Relaxed structures from a DFT study of Ruddlesden-Popper Sr2TiO4 with 1 La for Sr and 1 Sc for Ti in 4 formula units; lowest arrangement found, stress-free

They can include metastable forms, forms that only their symmetry keeps from distorting, and reference structures, such as a clean host or a free molecule. Many lattices were held, and may come from another functional. Learned potentials proposed many of the starting structures, and made any amorphous part.

A crystal, started in the Ruddlesden–Popper n = 1 structure (1 La, 16 O, 1 Sc, 7 Sr and 3 Ti atoms), relaxed in PBEsol with the lattice free:
28
Lattice="3.9158 3.9218 -0.0067 3.9015 -3.9075 0.0065 0.0003 0.0214 -12.5149" pbc="T T T"
O 1.945 0.006 -12.506
Ti 3.91 0.013 -12.511
O 3.9 -1.954 -12.435
Sr 1.98 1.971 -10.75
Sr 5.847 1.972 -10.732
O 3.921 0.105 -10.576
O 3.899 3.834 -10.48
O 5.598 -2.077 -8.382
O 2.196 -2.036 -8.33
La 3.912 -3.748 -8.084
Sr 3.907 -0.021 -8.099
O 3.979 2.12 -6.531
O 2.056 -0.063 -6.306
O 5.772 0.064 -6.328
Sc 1.975 1.961 -6.233
Ti 5.86 1.967 -6.213
O 3.853 -2.077 -6.134
Sr 3.908 0.011 -4.43
Sr 3.908 3.863 -4.436
O 5.711 1.949 -4.273
O 2.143 1.961 -4.176
O 3.912 -3.838 -1.956
O 3.895 -0.105 -1.969
Sr 1.965 -1.965 -1.803
Sr 1.946 1.941 -1.804
O 3.917 1.956 -0.084
O 5.871 0 -0.013
Ti 3.916 3.909 -0.046

A crystal, started in the Ruddlesden–Popper n = 1 structure (1 La, 16 O, 1 Sc, 7 Sr and 3 Ti atoms), relaxed in r2SCAN+rVV10 with the lattice free:
28
Lattice="3.9155 3.9201 -0.0053 3.9027 -3.9073 0.0052 0.0003 0.0171 -12.5959" pbc="T T T"
O 1.946 0.001 -12.59
Ti 3.911 0.008 -12.593
O 3.902 -1.959 -12.548
Sr 1.969 1.965 -10.819
Sr 5.859 1.968 -10.802
O 3.919 0.063 -10.652
O 3.903 3.859 -10.551
O 5.649 -2.074 -8.434
O 2.141 -2.025 -8.381
Sr 3.908 -0.01 -8.155
La 3.919 -3.776 -8.142
O 3.978 2.117 -6.524
O 5.769 0.061 -6.366
O 2.059 -0.067 -6.342
Sc 1.972 1.957 -6.27
Ti 5.863 1.962 -6.254
O 3.852 -2.085 -6.217
Sr 3.912 -0.004 -4.456
Sr 3.911 3.877 -4.46
O 5.754 1.945 -4.301
O 2.085 1.959 -4.202
O 3.911 -3.874 -1.964
O 3.901 -0.069 -1.976
Sr 1.955 1.941 -1.817
Sr 5.871 1.952 -1.826
O 3.917 1.955 -0.054
O 5.873 -0.002 -0.011
Ti 3.916 3.906 -0.049

A crystal, started in the Ruddlesden–Popper n = 1 structure (1 La, 16 O, 1 Sc, 7 Sr and 3 Ti atoms), relaxed in LDA with the lattice free:
28
Lattice="3.8773 3.8838 -0.0063 3.8624 -3.869 0.0056 0.0012 0.0194 -12.3937" pbc="T T T"
O 1.928 0.004 -12.384
Ti 3.872 0.01 -12.391
O 3.862 -1.935 -12.319
Sr 1.96 1.949 -10.647
Sr 5.791 1.95 -10.629
O 3.885 0.099 -10.467
O 3.861 3.8 -10.382
O 5.555 -2.052 -8.302
O 2.159 -2.004 -8.248
La 3.876 -3.73 -8.002
Sr 3.868 -0.023 -8.018
O 3.938 2.074 -6.46
O 5.74 0.061 -6.273
O 2.01 -0.061 -6.245
Sc 1.955 1.941 -6.171
Ti 5.803 1.947 -6.153
O 3.816 -2.033 -6.082
Sr 3.871 0.012 -4.39
Sr 3.87 3.831 -4.393
O 5.66 1.924 -4.226
O 2.115 1.942 -4.132
O 3.857 -0.099 -1.956
O 3.874 -3.804 -1.945
Sr 1.927 1.922 -1.784
Sr 5.821 1.937 -1.794
O 3.878 1.937 -0.079
O 5.812 0.001 -0.014
Ti 3.877 3.87 -0.043
